Relaxed structures: Cmcm BaCu4S3(011) on P-4m2 AlGaAs2(100) [zincblende (110)]

1 cell of BaCu4S3(011) on 3 of AlGaAs2(100), with [100] along [010]; the film is strained by +1.8% and −2.6% in the plane and +0.9% along its normal. The learned potential PET-MAD placed the film on the substrate, for up to three pairs of terminations. DFT then relaxed up to 6 Å on each side of the interface, with the rest of the substrate held and the rest of the film rigid, and the same atoms of each slab alone.

The interface (18 Al, 36 As, 12 Ba, 48 Cu, 18 Ga and 36 S atoms), relaxed in r2SCAN+rVV10:
168
Lattice="3.9959 0 0 0 17.0156 0 0 0 61.44" pbc="T T F"
As 1.995 4.082 6.852
As 1.995 9.754 6.852
As 1.995 15.426 6.852
Ga 3.993 5.254 7.544
Ga 3.993 10.925 7.544
Ga 3.993 16.597 7.544
Al 1.998 2.847 8.983
Al 1.998 8.518 8.983
Al 1.998 14.19 8.983
As 3.994 1.431 9.101
As 3.994 7.103 9.101
As 3.994 12.775 9.101
As 2.001 4.216 11.056
Ga 0.004 5.654 11.099
As 2.001 9.888 11.056
Ga 0.004 11.325 11.099
As 2.001 15.56 11.056
Ga 0.004 16.997 11.099
As 0 1.421 13.077
Al 1.998 2.836 13.077
As 0 7.093 13.077
Al 1.998 8.508 13.077
As 0 12.765 13.077
Al 1.998 14.18 13.077
Ga 0 0 15.075
As 1.998 4.251 15.075
Ga 0 5.672 15.075
As 1.998 9.923 15.075
Ga 0 11.344 15.075
As 1.998 15.595 15.075
As 0 1.421 17.073
Al 1.998 2.836 17.073
As 0 7.093 17.073
Al 1.998 8.508 17.073
As 0 12.765 17.073
Al 1.998 14.18 17.073
Ga 0 0 19.071
As 1.998 4.251 19.071
Ga 0 5.672 19.071
As 1.998 9.923 19.071
Ga 0 11.344 19.071
As 1.998 15.595 19.071
As 0 1.421 21.069
Al 1.998 2.836 21.069
As 0 7.093 21.069
Al 1.998 8.508 21.069
As 0 12.765 21.069
Al 1.998 14.18 21.069
Ga 0 0 23.067
As 1.998 4.251 23.067
Ga 0 5.672 23.067
As 1.998 9.923 23.067
Ga 0 11.344 23.067
As 1.998 15.595 23.067
Al 1.996 2.797 25.04
As 0.012 7.092 25.002
Al 2.012 8.489 25.029
As 3.99 1.378 25.129
As 3.99 12.807 25.072
Al 1.985 14.24 25.127
As 2.021 4.276 26.986
Ga 0.027 5.689 26.979
As 2.035 9.914 26.977
Ga 0.034 11.298 27.007
Ga 3.921 0.028 27.219
As 1.937 15.6 27.248
Al 1.978 2.749 28.84
As 0.079 7.051 28.941
Al 2.077 8.409 28.874
As 0.017 12.522 29.091
Al 2.009 13.909 29.096
As 0.002 1.45 29.459
Cu 0.144 5.184 30.389
Cu 0.066 10.702 30.657
S 2.049 9.503 30.902
Cu 2.964 3.051 31.104
S 2.186 14.736 31.176
S 2.13 5.176 31.418
Cu 3.568 12.941 31.625
Ba 0.113 7.608 32.494
Ba 0.286 16.739 32.624
Cu 2.225 11.027 32.651
S 2.25 2.13 33.095
Cu 1.51 13.454 33.055
Cu 0.248 3.047 33.545
S 0.227 11.639 33.534
Cu 2.212 4.704 33.595
S 2.524 14.961 34.388
S 2.15 8.576 34.796
S 0.168 5.039 34.892
Cu 0.577 14.561 35.37
Cu 2.134 6.41 35.475
Cu 2.109 16.702 35.731
S 0.145 0.764 35.762
Cu 0.151 8.327 35.902
Ba 2.15 2.909 36.512
Ba 2.149 11.37 36.517
Cu 0.151 5.927 37.131
S 0.149 13.673 37.369
Cu 2.155 7.921 37.538
Cu 2.145 14.734 37.497
Cu 0.15 16.419 37.558
S 0.153 9.198 38.093
S 2.148 5.756 38.182
S 0.153 2.852 39.001
S 2.15 16.429 39.093
Cu 2.147 9.216 39.643
Cu 0.153 0.694 39.663
Cu 0.151 10.891 39.693
S 2.15 11.948 39.82
Cu 2.152 2.688 40.055
Ba 0.151 5.695 40.669
Ba 0.152 14.25 40.664
Cu 2.149 0.252 41.283
S 2.147 7.998 41.521
Cu 0.147 9.059 41.65
Cu 0.158 2.246 41.69
Cu 2.148 10.744 41.71
S 2.151 3.523 42.246
S 0.15 0.081 42.334
S 0.152 10.754 43.245
S 2.151 14.192 43.153
Cu 0.149 3.541 43.795
Cu 2.149 5.216 43.846
Cu 2.151 12.035 43.816
S 0.152 6.273 43.972
Cu 0.154 14.029 44.207
Ba 2.149 0.02 44.822
Ba 2.15 8.575 44.817
Cu 0.151 11.592 45.436
S 0.149 2.323 45.673
Cu 2.145 3.384 45.802
Cu 2.155 13.587 45.843
Cu 0.15 5.069 45.862
S 0.153 14.864 46.398
S 2.148 11.422 46.487
S 0.153 8.517 47.306
S 2.15 5.079 47.398
Cu 2.147 14.881 47.947
Cu 0.153 6.36 47.968
Cu 0.151 16.556 47.998
S 2.15 0.598 48.124
Cu 2.152 8.354 48.36
Ba 0.152 2.9 48.969
Ba 0.151 11.361 48.974
Cu 2.149 5.917 49.588
Cu 0.173 7.933 49.811
S 2.136 13.583 49.78
Cu 0.133 14.711 49.922
Cu 2.114 16.715 50.172
S 2.126 9.334 50.624
S 0.15 5.861 50.677
S 2.155 2.841 51.355
S 0.123 16.467 51.383
Cu 0.092 8.909 51.956
Cu 2.119 11.074 52.225
Cu 2.2 0.915 52.499
Cu 0.161 2.784 52.493
S 0.124 12.135 52.76
Ba 2.122 14.566 52.829
Ba 2.148 5.526 53.11
Cu 2.113 8.847 53.607
Cu 0.116 10.338 53.922
S 0.12 8.135 54.225
Cu 0.166 1.051 54.488
S 2.164 0.099 54.626
Cu 2.162 2.504 54.598
S 0.163 3.635 54.632

The strained slab of Cmcm BaCu4S3(011) alone (12 Ba, 48 Cu and 36 S atoms), relaxed in r2SCAN+rVV10:
96
Lattice="3.9959 0 0 0 17.0156 0 0 0 38.4" pbc="T T F"
S 2.212 10.615 7.316
S 0.229 14.192 7.341
Cu 0.219 11.766 7.378
Cu 2.231 13.292 7.56
S 2.167 6.103 7.706
Cu 2.148 3.912 8.069
Cu 0.17 5.393 8.323
Ba 0.199 8.767 8.781
Ba 0.057 16.687 9.112
S 2.088 2.131 9.245
Cu 2.211 11.488 9.45
Cu 0.329 13.339 9.478
Cu 0.099 3.207 9.75
Cu 2.216 5.375 9.992
S 0.189 11.4 10.596
S 2.025 14.852 10.604
S 0.177 4.973 11.322
S 2.18 8.434 11.27
Cu 3.984 14.603 11.776
Cu 2.138 6.372 12.14
Cu 2.122 16.599 12.066
S 0.123 0.724 12.168
Cu 0.178 8.349 12.352
Ba 2.154 2.927 12.97
Ba 2.152 11.388 12.975
Cu 0.155 5.944 13.589
S 0.153 13.691 13.826
Cu 2.159 7.939 13.996
Cu 2.149 14.752 13.955
Cu 0.154 16.437 14.015
S 2.152 5.774 14.639
S 0.157 9.215 14.551
S 0.157 2.869 15.459
S 2.154 16.447 15.55
Cu 0.157 0.712 16.121
Cu 2.151 9.233 16.1
Cu 0.155 10.908 16.151
S 2.154 11.965 16.277
Cu 2.155 2.706 16.512
Ba 0.154 5.713 17.127
Ba 0.156 14.267 17.122
Cu 2.153 0.269 17.741
S 2.151 8.015 17.979
Cu 0.161 2.263 18.148
Cu 0.151 9.076 18.107
Cu 2.152 10.762 18.168
S 2.155 3.54 18.703
S 0.154 0.099 18.792
S 2.155 14.21 19.611
S 0.156 10.771 19.703
Cu 0.153 3.558 20.253
Cu 2.153 5.233 20.303
Cu 2.155 12.052 20.273
S 0.156 6.29 20.43
Cu 0.158 14.046 20.665
Ba 2.152 0.037 21.279
Ba 2.154 8.592 21.274
Cu 0.155 11.61 21.893
S 0.153 2.34 22.131
Cu 2.149 3.401 22.259
Cu 0.154 5.087 22.32
Cu 2.159 13.604 22.3
S 2.152 11.439 22.944
S 0.157 14.881 22.856
S 0.157 8.534 23.763
S 2.154 5.096 23.855
Cu 0.157 6.377 24.426
Cu 2.151 14.899 24.405
Cu 0.155 16.573 24.456
S 2.154 0.615 24.582
Cu 2.155 8.371 24.817
Ba 0.156 2.917 25.427
Ba 0.154 11.378 25.432
Cu 2.153 5.934 26.046
S 2.14 13.6 26.238
Cu 0.177 7.95 26.269
Cu 0.137 14.728 26.38
Cu 2.117 16.732 26.629
S 0.154 5.878 27.134
S 2.13 9.351 27.082
S 2.159 2.859 27.813
S 0.127 16.484 27.841
Cu 0.096 8.926 28.414
Cu 2.123 11.091 28.682
Cu 2.204 0.933 28.956
Cu 0.165 2.802 28.951
S 0.128 12.152 29.218
Ba 2.126 14.583 29.287
Ba 2.152 5.543 29.567
Cu 2.117 8.864 30.065
Cu 0.12 10.355 30.38
S 0.124 8.152 30.682
Cu 0.17 1.069 30.946
S 2.168 0.116 31.084
Cu 2.166 2.522 31.055
S 0.166 3.652 31.089

The interface (18 Al, 36 As, 12 Ba, 48 Cu, 18 Ga and 36 S atoms), relaxed in r2SCAN+rVV10:
168
Lattice="3.9959 0 0 0 17.0156 0 0 0 61.44" pbc="T T F"
As 3.987 1.241 6.857
As 3.987 6.913 6.857
As 3.987 12.585 6.857
Al 1.989 2.427 7.514
Al 1.989 8.099 7.514
Al 1.989 13.771 7.514
Ga 0 0.022 9.005
Ga 0 5.694 9.005
Ga 0 11.366 9.005
As 1.997 4.26 9.097
As 1.997 9.932 9.097
As 1.997 15.604 9.097
As 3.993 1.405 11.071
Al 1.996 2.828 11.097
As 3.993 7.076 11.071
Al 1.996 8.499 11.097
As 3.993 12.748 11.071
Al 1.996 14.171 11.097
Ga 0 0 13.082
As 1.998 4.251 13.082
Ga 0 5.672 13.082
As 1.998 9.923 13.082
Ga 0 11.344 13.082
As 1.998 15.595 13.082
As 0 1.421 15.08
Al 1.998 2.836 15.08
As 0 7.093 15.08
Al 1.998 8.508 15.08
As 0 12.765 15.08
Al 1.998 14.18 15.08
Ga 0 0 17.078
As 1.998 4.251 17.078
Ga 0 5.672 17.078
As 1.998 9.923 17.078
Ga 0 11.344 17.078
As 1.998 15.595 17.078
As 0 1.421 19.076
Al 1.998 2.836 19.076
As 0 7.093 19.076
Al 1.998 8.508 19.076
As 0 12.765 19.076
Al 1.998 14.18 19.076
Ga 0 0 21.074
As 1.998 4.251 21.074
Ga 0 5.672 21.074
As 1.998 9.923 21.074
Ga 0 11.344 21.074
As 1.998 15.595 21.074
As 0 1.421 23.072
Al 1.998 2.836 23.072
As 0 7.093 23.072
Al 1.998 8.508 23.072
As 0 12.765 23.072
Al 1.998 14.18 23.072
Ga 3.995 5.614 25.025
As 1.982 9.923 25.016
Ga 3.978 11.323 25.028
Ga 0.012 0.063 25.128
As 2.002 4.195 25.142
As 2.003 15.643 25.081
As 3.966 7.113 26.964
Al 1.964 8.522 26.998
As 3.952 12.767 26.962
Al 1.957 14.146 27.026
As 0.058 1.432 27.234
Al 2.068 2.872 27.257
Ga 0.023 5.567 28.785
Ga 3.902 11.225 28.819
As 1.904 9.876 28.963
Ga 3.991 16.738 29.048
As 1.982 15.345 29.118
As 1.991 4.273 29.444
Cu 1.838 8.009 30.404
Cu 1.94 13.519 30.671
S 3.947 12.358 30.904
Cu 3.068 5.86 31.062
S 3.78 0.541 31.184
S 3.846 7.997 31.411
Cu 2.381 15.773 31.637
Ba 1.874 10.465 32.481
Ba 1.679 2.541 32.628
Cu 3.709 13.854 32.677
Cu 0.446 16.282 33.042
S 3.715 4.953 33.077
Cu 1.721 5.88 33.511
Cu 3.751 7.539 33.592
S 1.718 14.467 33.563
S 3.436 0.77 34.387
S 3.826 11.403 34.795
S 1.802 7.863 34.883
Cu 1.387 0.371 35.366
Cu 3.827 9.238 35.471
Cu 3.855 2.514 35.726
S 1.823 3.591 35.758
Cu 1.829 11.151 35.896
Ba 3.816 5.737 36.507
Ba 3.814 14.198 36.511
Cu 1.817 8.754 37.126
S 1.815 16.501 37.363
Cu 3.811 0.546 37.492
Cu 3.821 10.749 37.533
Cu 1.816 2.231 37.552
S 1.819 12.025 38.088
S 3.814 8.584 38.176
S 1.819 5.679 38.995
S 3.816 2.241 39.087
Cu 3.813 12.043 39.637
Cu 1.819 3.522 39.658
Cu 1.817 13.718 39.688
S 3.815 14.775 39.814
Cu 3.817 5.516 40.049
Ba 1.818 0.062 40.659
Ba 1.816 8.523 40.664
Cu 3.815 3.079 41.278
S 3.812 10.826 41.516
Cu 1.813 11.886 41.644
Cu 1.823 5.073 41.685
Cu 3.814 13.572 41.705
S 3.817 6.35 42.24
S 1.816 2.909 42.329
S 3.817 0.004 43.148
S 1.818 13.582 43.24
Cu 1.815 6.368 43.79
Cu 3.815 8.043 43.84
Cu 3.817 14.862 43.81
S 1.817 9.1 43.966
Cu 1.819 16.856 44.202
Ba 3.814 2.848 44.816
Ba 3.816 11.402 44.811
Cu 1.817 14.419 45.43
S 1.815 5.15 45.668
Cu 3.811 6.211 45.796
Cu 3.821 16.414 45.837
Cu 1.816 7.897 45.857
S 1.819 0.675 46.392
S 3.814 14.249 46.481
S 1.819 11.345 47.3
S 3.816 7.906 47.392
Cu 3.813 0.693 47.942
Cu 1.817 2.368 47.992
Cu 1.819 9.187 47.963
S 3.815 3.425 48.119
Cu 3.817 11.181 48.354
Ba 1.818 5.727 48.964
Ba 1.816 14.188 48.968
Cu 3.815 8.744 49.583
Cu 1.839 10.76 49.806
S 3.802 16.41 49.775
Cu 1.799 0.522 49.917
Cu 3.779 2.527 50.166
S 3.792 12.162 50.619
S 1.815 8.688 50.671
S 3.82 5.669 51.349
S 1.789 2.278 51.378
Cu 1.758 11.736 51.951
Cu 3.784 13.901 52.219
Cu 3.865 3.743 52.493
Cu 1.826 5.612 52.487
Ba 3.787 0.378 52.824
S 1.79 14.962 52.755
Ba 3.814 8.353 53.104
Cu 3.779 11.675 53.602
Cu 1.782 13.165 53.917
S 1.786 10.962 54.219
Cu 1.832 3.879 54.483
S 3.83 2.926 54.621
Cu 3.828 5.332 54.592
S 1.828 6.462 54.626
